Relaxed structures: Fm-3m Al(111) on Aea2 Si2CN4(100)

5 cells of Al(111) on 1 of Si2CN4(100), with [1-21] along [001]; the film is strained by −0.8% and −0.9% in the plane and +0.8% along its normal. The learned potential PET-MAD placed the film on the substrate, for up to three pairs of terminations. DFT then relaxed up to 6 Å on each side of the interface, with the rest of the substrate held and the rest of the film rigid, and the same atoms of each slab alone.

The interface (Al30C7N28Si14), relaxed in r2SCAN+rVV10:
79
Lattice="4.8351 0 0 2.4176 6.9684 0 0 0 44.8" pbc="T T F"
N 4.102 2.68 6.814
N 1.886 0.836 7.239
Si 2.612 2.332 7.308
N 4.683 5.425 7.301
C 4.548 6.603 7.27
Si 4.814 3.79 7.83
N 1.663 3.497 8.106
N 4.098 3.741 9.446
Si 2.419 4.102 9.565
N 2.147 5.763 9.748
C 7.036 6.93 10.047
N 4.607 1.131 10.333
Si 4.84 2.788 10.673
N 1.672 3.189 10.832
N 4.098 3.167 12.184
Si 2.423 2.816 12.338
N 2.144 1.196 12.723
C 2.175 0 12.864
N 4.561 5.772 13.005
Si 4.841 4.153 13.389
N 1.681 3.801 13.544
N 4.098 3.801 14.907
Si 2.423 4.153 15.061
N 2.144 5.772 15.446
C 4.593 0 15.587
N 4.561 1.196 15.728
Si 4.841 2.816 16.113
N 1.681 3.167 16.267
N 4.098 3.167 17.63
Si 2.423 2.816 17.785
N 2.144 1.196 18.169
C 2.175 0 18.31
N 4.561 5.772 18.452
Si 4.841 4.153 18.836
N 1.681 3.801 18.99
N 4.093 3.798 20.349
Si 2.428 4.215 20.491
N 2.208 5.878 20.785
C 4.62 0.07 21.111
N 4.561 1.229 21.455
Si 4.832 2.905 21.632
N 1.679 3.268 21.727
N 4.088 3.448 23.103
N 4.787 6.174 23.168
Si 2.412 3.136 23.289
C 2.27 0.361 23.456
N 2.11 1.509 23.918
Si 4.87 4.659 24.122
N 1.668 4.187 24.37
Al 1.897 1.334 26.096
Al 1.93 4.099 26.232
Al 4.259 5.54 26.401
Al 4.276 2.66 26.511
Al 6.716 6.923 26.476
Al 5.899 5.454 28.649
Al 3.478 1.296 28.723
Al 1.091 2.688 28.674
Al 3.476 4.107 28.678
Al 3.493 6.911 28.722
Al 5.088 1.288 31.056
Al 2.67 2.682 31.056
Al 5.088 4.075 31.056
Al 2.67 5.469 31.056
Al 5.088 6.863 31.056
Al 1.864 1.288 33.371
Al 4.282 2.682 33.371
Al 1.864 4.075 33.371
Al 4.282 5.469 33.371
Al 6.699 6.863 33.371
Al 3.48 1.283 35.681
Al 1.062 2.677 35.681
Al 3.48 4.071 35.681
Al 5.898 5.465 35.681
Al 3.48 6.858 35.681
Al 5.092 1.278 38.011
Al 2.675 2.671 38.011
Al 5.092 4.065 38.011
Al 2.675 5.458 38.011
Al 5.092 6.852 38.011

The strained slab of Fm-3m Al(111) alone (Al30), relaxed in r2SCAN+rVV10:
30
Lattice="4.8351 0 0 2.4176 6.9684 0 0 0 25.6" pbc="T T F"
Al 1.893 1.381 6.966
Al 4.311 2.774 6.967
Al 1.893 4.168 6.967
Al 4.311 5.562 6.967
Al 6.728 6.955 6.967
Al 3.505 1.353 9.276
Al 1.087 2.747 9.276
Al 3.505 4.14 9.276
Al 5.922 5.534 9.276
Al 3.505 6.928 9.276
Al 5.12 1.349 11.642
Al 2.703 2.743 11.642
Al 5.12 4.136 11.642
Al 2.703 5.53 11.642
Al 5.12 6.924 11.642
Al 1.897 1.349 13.958
Al 4.314 2.743 13.958
Al 1.897 4.136 13.958
Al 4.314 5.53 13.958
Al 6.732 6.924 13.958
Al 3.513 1.344 16.267
Al 1.095 2.738 16.267
Al 3.513 4.132 16.267
Al 5.93 5.526 16.267
Al 3.513 6.919 16.267
Al 5.125 1.339 18.597
Al 2.707 2.732 18.597
Al 5.125 4.126 18.597
Al 2.707 5.519 18.597
Al 5.125 6.913 18.597
